Relaxed structures from a DFT study of these cases:
- a Si dangling bond (backed by two Si and one O) with added Cl near the interface of HfO2 on Si(001)
- a Si dangling bond (backed by two Si and one O) near the interface of HfO2 on Si(001)

They can include metastable forms and reference structures, such as a clean host or a free molecule. Learned potentials proposed many of the starting structures, and made any amorphous part.

A periodic cell (ClH3Hf39O90Si104), relaxed in r2SCAN:
237
Lattice="10.8885 0 0 0 10.8885 0 -0.3885 -0.5417 31.6355" pbc="T T T"
O 1.311 9.338 0.156
O 1.179 4.138 0.271
Si 7.63 8.373 0.38
Si 0.148 10.475 0.397
Si 5.349 10.701 0.42
Si 2.397 3.067 0.535
Si 10.861 5.184 0.648
Si 7.432 3.174 0.726
Si 5.816 4.969 0.72
Si 2.378 8.21 0.678
Si 1.224 1.308 1.668
Si 9.313 9.472 1.686
Si 6.522 1.33 1.829
Si 9.29 4.02 1.913
Si 3.96 4.102 1.92
Si 6.683 6.789 1.89
Si 3.914 9.493 1.867
Si 1.129 6.74 1.963
Si 7.997 -0.027 3.097
Si 10.712 2.596 3.132
Si 2.537 0.008 3.163
Si 5.266 8.118 3.217
Si 10.612 8.145 3.19
Si 5.201 2.65 3.268
Si 2.572 5.435 3.265
Si 8.037 5.463 3.284
Si 9.337 1.297 4.525
Si 1.173 4.009 4.518
Si 1.139 9.517 4.504
Si 6.648 9.511 4.514
Si 3.857 1.31 4.613
Si 6.609 4.056 4.556
Si 3.895 6.8 4.611
Si 9.366 6.798 4.642
Si 5.271 -0.048 5.904
Si 10.679 -0.044 5.906
Si 2.506 2.688 5.938
Si 7.983 2.681 5.884
Si 5.25 5.408 5.935
Si 10.739 5.392 5.915
Si 2.498 8.163 5.903
Si 7.968 8.162 5.931
Si 9.339 4.043 7.244
Si 1.139 1.325 7.271
Si 6.62 1.327 7.269
Si 3.88 4.05 7.296
Si 1.183 6.771 7.289
Si 6.611 6.789 7.271
Si 3.886 9.496 7.254
Si 9.331 9.499 7.299
Si 2.525 -0.031 8.6
Si 5.254 2.682 8.638
Si 10.678 2.693 8.62
Si 7.989 5.42 8.592
Si 5.227 8.128 8.62
Si 10.69 8.125 8.645
Si 7.966 -0.03 8.655
Si 2.534 5.416 8.666
Si 3.859 1.317 9.981
Si 9.337 1.344 9.998
Si 1.137 4.045 9.997
Si 6.632 4.08 9.957
Si 9.329 6.748 9.996
Si 3.907 6.776 10.021
Si 1.19 9.497 9.975
Si 6.573 9.486 9.99
Si 5.196 -0.047 11.35
Si 10.731 -0.015 11.326
Si 2.492 2.672 11.342
Si 7.992 2.748 11.325
Si 7.916 8.083 11.323
Si 5.277 5.397 11.358
Si 10.695 5.41 11.383
Si 2.535 8.145 11.356
Si 6.549 1.418 12.589
Si 9.326 9.471 12.56
Si 3.861 4.038 12.663
Si 1.207 6.769 12.718
Si 1.169 1.329 12.77
Si 9.339 4.062 12.772
Si 6.603 6.736 12.779
Si 3.858 9.482 12.774
Si 7.955 0.023 13.767
Si 5.174 2.682 14.037
Si 10.648 8.134 13.96
Si -0.14 2.741 14.148
Si 2.611 5.41 14.086
Si 5.202 8.084 14.127
Si 2.513 -0.031 14.17
Si 7.974 5.383 14.177
Si 6.671 9.588 15.145
Si 9.242 1.289 15.234
Si 9.45 6.748 15.441
Si 1.087 9.428 15.41
Si 3.934 1.301 15.539
Si 6.463 4.045 15.456
Si 1.285 4.097 15.531
Si 3.903 6.725 15.62
Si 8.107 8.35 16.438
Si 7.571 2.304 16.512
Si 10.312 -0.275 16.567
Si 1.98 7.645 16.641
Si 5.541 -0.003 16.73
Si 0.351 5.886 16.758
Si 2.895 2.953 16.884
Si 5.116 5.201 17.093
O 9.168 9.498 17.204
O 6.638 1.159 17.257
O 6.967 7.67 17.333
O 4.016 4.007 17.556
Cl 8.555 3.545 17.868
O 10.584 0.443 18.025
H 2.187 8.091 18.037
O 5.014 9.928 17.966
O 2.342 2.292 18.271
O 0.1 5.497 18.305
O 5.725 5.75 18.51
Hf 5.98 7.994 19.049
Hf 9.238 10.239 19.325
O 7.726 8.989 19.418
Hf 1.013 1.394 19.485
O 3.916 7.891 19.578
O 1.686 10.291 19.55
Hf 3.693 10.006 19.714
O 8.112 0.918 19.894
O 4.367 1.06 19.95
O 10.636 2.85 19.878
O 8.613 6.148 19.863
Hf 10.158 4.863 20.004
O 6.016 3.006 20.068
Hf 3.983 3.165 20.241
O 10.125 8.745 20.316
O 2.51 4.545 20.503
Hf 6.873 4.934 20.456
O 5.501 9.709 20.631
O 6.54 7.104 20.733
O 10.504 0.371 20.798
Hf 6.284 0.871 20.801
O 8.568 3.812 20.813
O 2.123 1.954 21.088
O 4.845 5.054 21.056
Hf 3.354 6.609 21.141
Hf 8.401 7.84 21.17
Hf 9.24 2.013 21.435
Hf 0.876 9.58 21.491
O 0.386 5.286 21.574
O 1.544 7.649 21.59
O 2.971 10.067 21.643
O 7.626 9.93 21.897
O 7.327 1.928 22.214
O 4.077 2.881 22.266
Hf 1.691 3.805 22.305
O 4.447 7.658 22.329
O 9.167 6.363 22.431
O 6.914 4.963 22.51
O -0.185 2.828 22.605
O 5.258 0.46 22.663
Hf 3.218 0.863 22.759
Hf 5.709 9.114 22.771
O 3.061 5.438 22.945
O 10.209 8.75 22.867
Hf 0.188 6.776 23.019
Hf 5.041 4.54 23.237
O 7.433 7.973 23.236
O 1.104 -0.241 23.276
O 9.264 0.772 23.411
O 2.076 2.259 23.709
Hf 8.638 9.767 23.722
Hf 7.862 6.02 24.026
Hf 0.244 1.481 24.117
Hf 6.788 1.493 24.118
O 0.891 5.049 24.081
O 6.01 3.261 24.427
O 1.663 7.736 24.357
O 3.325 -0.259 24.506
O 5.751 6.001 24.53
O 6.694 10.359 24.457
O 4.985 8.593 24.764
O 9.961 6.665 24.853
Hf 2.641 5.999 24.966
O 3.686 4.249 25.108
O 8.569 4.432 25.226
Hf 1.682 9.581 25.282
O 5.136 1.342 25.6
O 0.281 2.869 25.565
O 8.892 9.629 25.712
O 0.758 0.405 25.822
O 8.016 1.523 25.773
Hf 10.542 4.812 25.783
O 7.675 7.065 25.842
Hf 4.803 10.278 25.91
Hf 5.697 7.261 26.109
Hf 4.401 3.002 26.422
O 3.683 6.844 26.503
O 1.434 5.673 26.566
Hf 9.433 7.782 26.581
O 0.373 8.713 26.747
O 3.074 9.493 26.802
Hf 7.818 3.297 26.854
O 5.958 4.195 26.911
O 6.25 9.203 27.064
Hf 8.032 -0.131 27.319
Hf 0.501 1.835 27.381
O 2.532 2.703 27.36
O 9.793 3.39 27.371
O 9.911 6.001 27.521
O 4.516 0.33 27.949
O 9.839 0.506 27.875
O 7.112 1.704 28.022
Hf 2.363 6.686 28.136
O 6.145 6.736 28.118
O 8.918 8.908 28.223
O 1.453 0.231 28.572
O 3.699 5.297 28.685
Hf -0.05 9.729 28.7
O 4.756 2.958 28.783
O 7.846 4.328 28.754
Hf 3.142 9.943 28.826
Hf 5.881 4.896 28.892
Hf 10.112 4.638 29.029
O 1.658 8.477 29.02
O 0.552 2.99 29.105
O 6.954 -0.44 29.204
Hf 2.529 3.635 29.167
O 1.224 5.383 29.198
O 4.386 8.432 29.238
Hf 6.371 8.484 29.183
Hf 5.658 1.172 29.287
O 7.489 7.35 30.491
O 10.204 10.25 30.519
O 4.42 -0.043 30.639
O 2.786 2.43 30.746
O 5.358 4.873 30.804
H 7.255 2.298 30.88
O 9.77 5.131 30.918
H 2.644 6.989 31.161
O 6.08 9.01 31.576

A periodic cell (ClH3Hf39O90Si104), relaxed in HSE06:
237
Lattice="10.8885 0 0 0 10.8885 0 -0.3885 -0.5417 31.6355" pbc="T T T"
O 1.317 9.348 0.185
O 1.172 4.134 0.304
Si 7.629 8.389 0.4
Si 0.154 10.484 0.406
Si 5.357 10.713 0.438
Si 2.395 3.074 0.555
Si 5.821 4.974 0.74
Si 10.861 5.188 0.66
Si 2.379 8.222 0.709
Si 7.431 3.183 0.766
Si 1.224 1.316 1.685
Si 9.316 9.485 1.698
Si 6.521 1.337 1.857
Si 9.292 4.033 1.934
Si 3.961 4.109 1.935
Si 6.682 6.8 1.903
Si 3.916 9.508 1.886
Si 1.125 6.746 1.979
Si 8 -0.019 3.112
Si 10.712 2.604 3.144
Si 2.535 0.019 3.178
Si 5.265 8.127 3.23
Si 10.608 8.153 3.2
Si 5.197 2.658 3.283
Si 2.571 5.442 3.276
Si 8.034 5.475 3.296
Si 9.337 1.306 4.535
Si 1.173 4.016 4.526
Si 1.137 9.524 4.511
Si 6.649 9.518 4.524
Si 3.854 1.319 4.627
Si 6.607 4.065 4.562
Si 3.893 6.808 4.619
Si 9.363 6.808 4.653
Si 5.27 -0.042 5.908
Si 10.678 -0.038 5.911
Si 2.502 2.695 5.946
Si 7.979 2.688 5.888
Si 5.247 5.415 5.939
Si 10.737 5.399 5.918
Si 2.494 8.169 5.906
Si 7.965 8.169 5.938
Si 9.337 4.05 7.243
Si 1.136 1.33 7.273
Si 6.617 1.333 7.27
Si 3.877 4.057 7.298
Si 1.18 6.776 7.29
Si 6.607 6.794 7.273
Si 3.884 9.501 7.254
Si 9.329 9.506 7.302
Si 2.522 -0.027 8.596
Si 5.25 2.686 8.635
Si 10.672 2.698 8.617
Si 7.985 5.424 8.588
Si 5.222 8.133 8.617
Si 10.687 8.129 8.642
Si 7.962 -0.023 8.652
Si 2.53 5.421 8.664
Si 6.628 4.084 9.95
Si 3.856 1.32 9.974
Si 9.333 1.349 9.992
Si 1.133 4.048 9.989
Si 3.903 6.78 10.014
Si 9.325 6.752 9.989
Si 1.185 9.502 9.968
Si 6.568 9.491 9.982
Si 5.192 -0.043 11.341
Si 10.725 -0.012 11.315
Si 2.486 2.672 11.328
Si 7.988 2.752 11.314
Si 5.272 5.4 11.346
Si 2.53 8.149 11.345
Si 7.91 8.085 11.309
Si 10.689 5.412 11.372
Si 9.319 9.473 12.544
Si 6.546 1.422 12.575
Si 3.855 4.038 12.643
Si 1.201 6.771 12.701
Si 1.164 1.329 12.755
Si 9.333 4.064 12.759
Si 6.598 6.739 12.762
Si 3.853 9.485 12.76
Si 7.948 0.023 13.75
Si 10.641 8.135 13.94
Si 5.17 2.686 14.016
Si -0.147 2.74 14.128
Si 2.602 5.408 14.059
Si 5.196 8.085 14.106
Si 2.506 -0.031 14.152
Si 7.967 5.387 14.158
Si 6.661 9.589 15.127
Si 9.239 1.286 15.215
Si 6.456 4.051 15.434
Si 9.443 6.752 15.419
Si 1.079 9.425 15.387
Si 3.929 1.305 15.511
Si 1.278 4.099 15.502
Si 3.893 6.718 15.585
Si 8.101 8.356 16.419
Si 7.561 2.304 16.479
Si 10.306 -0.28 16.553
Si 1.972 7.635 16.605
Si 5.53 0.001 16.708
Si 0.339 5.881 16.731
Si 2.885 2.953 16.852
Si 5.101 5.203 17.067
O 6.629 1.163 17.219
O 9.16 9.5 17.188
O 6.964 7.689 17.322
O 4.003 4.008 17.515
Cl 8.538 3.526 17.848
O 10.586 0.426 18.012
H 2.201 8.074 17.999
O 5.003 9.948 17.952
O 2.322 2.28 18.223
O 0.08 5.49 18.273
O 5.702 5.759 18.479
Hf 5.983 7.99 19.041
Hf 9.241 10.233 19.316
O 7.734 8.976 19.42
Hf 1.02 1.393 19.467
O 1.696 10.298 19.543
O 3.92 7.903 19.574
Hf 3.703 10.014 19.712
O 8.115 0.904 19.902
O 10.638 2.844 19.866
O 8.62 6.137 19.873
O 4.374 1.068 19.964
Hf 10.164 4.854 19.986
O 6.021 3.005 20.089
Hf 3.993 3.171 20.264
O 10.124 8.75 20.318
O 2.523 4.556 20.508
Hf 6.883 4.929 20.474
O 5.509 9.715 20.625
O 6.546 7.091 20.717
O 10.514 0.371 20.78
Hf 6.289 0.869 20.811
O 8.579 3.805 20.803
O 2.133 1.971 21.069
O 4.854 5.055 21.066
Hf 3.362 6.616 21.141
Hf 8.4 7.836 21.166
Hf 9.249 2.006 21.426
Hf 0.878 9.582 21.483
O 0.384 5.284 21.564
O 1.546 7.65 21.587
O 2.968 10.073 21.634
O 7.623 9.92 21.903
O 7.342 1.914 22.227
O 4.073 2.888 22.276
Hf 1.691 3.81 22.302
O 4.456 7.664 22.324
O 9.17 6.369 22.437
O 6.921 4.953 22.521
O -0.179 2.823 22.596
O 5.258 0.46 22.665
Hf 3.214 0.861 22.754
Hf 5.714 9.117 22.776
O 3.066 5.45 22.944
O 10.218 8.752 22.866
Hf 0.189 6.778 23.013
Hf 5.04 4.549 23.244
O 7.438 7.97 23.233
O 1.119 -0.235 23.269
O 9.288 0.758 23.403
O 2.076 2.26 23.695
Hf 8.641 9.764 23.719
Hf 7.871 6.02 24.033
Hf 0.251 1.482 24.11
Hf 6.776 1.493 24.126
O 0.897 5.056 24.078
O 5.977 3.251 24.44
O 1.66 7.74 24.357
O 6.701 10.359 24.449
O 3.336 -0.264 24.502
O 5.769 5.998 24.536
O 5.001 8.588 24.77
O 9.964 6.657 24.854
Hf 2.638 6.008 24.963
O 3.69 4.267 25.1
O 8.576 4.429 25.238
Hf 1.689 9.586 25.277
O 5.141 1.33 25.616
O 0.286 2.867 25.563
O 8.892 9.621 25.71
O 0.771 0.409 25.812
O 8.01 1.521 25.773
Hf 10.549 4.81 25.784
O 7.686 7.064 25.845
Hf 4.808 10.269 25.913
Hf 5.71 7.256 26.117
Hf 4.417 3.012 26.4
O 3.689 6.842 26.501
O 1.442 5.678 26.564
Hf 9.447 7.781 26.577
O 0.376 8.725 26.741
O 3.079 9.497 26.798
Hf 7.837 3.291 26.872
O 5.974 4.179 26.924
O 6.252 9.188 27.067
Hf 8.051 -0.137 27.322
Hf 0.521 1.833 27.376
O 2.554 2.701 27.356
O 9.814 3.395 27.374
O 9.928 5.999 27.523
O 9.858 0.503 27.869
O 4.535 0.308 27.959
O 7.14 1.692 28.036
Hf 2.378 6.673 28.135
O 6.15 6.726 28.129
O 8.939 8.911 28.218
O 1.467 0.225 28.568
O 3.716 5.283 28.683
Hf -0.037 9.729 28.7
O 4.772 2.942 28.795
O 7.858 4.32 28.756
Hf 3.151 9.936 28.82
Hf 5.889 4.88 28.904
Hf 10.136 4.636 29.032
O 1.669 8.468 29.007
O 0.574 2.988 29.095
O 6.968 -0.455 29.199
Hf 2.548 3.623 29.169
O 1.247 5.371 29.198
O 4.391 8.432 29.247
Hf 6.371 8.478 29.187
Hf 5.678 1.157 29.287
O 7.485 7.368 30.513
O 10.228 10.25 30.524
O 4.445 -0.034 30.653
O 2.778 2.442 30.768
O 5.375 4.854 30.818
H 7.258 2.304 30.922
O 9.79 5.123 30.92
H 2.644 7.003 31.192
O 6.083 9.023 31.606
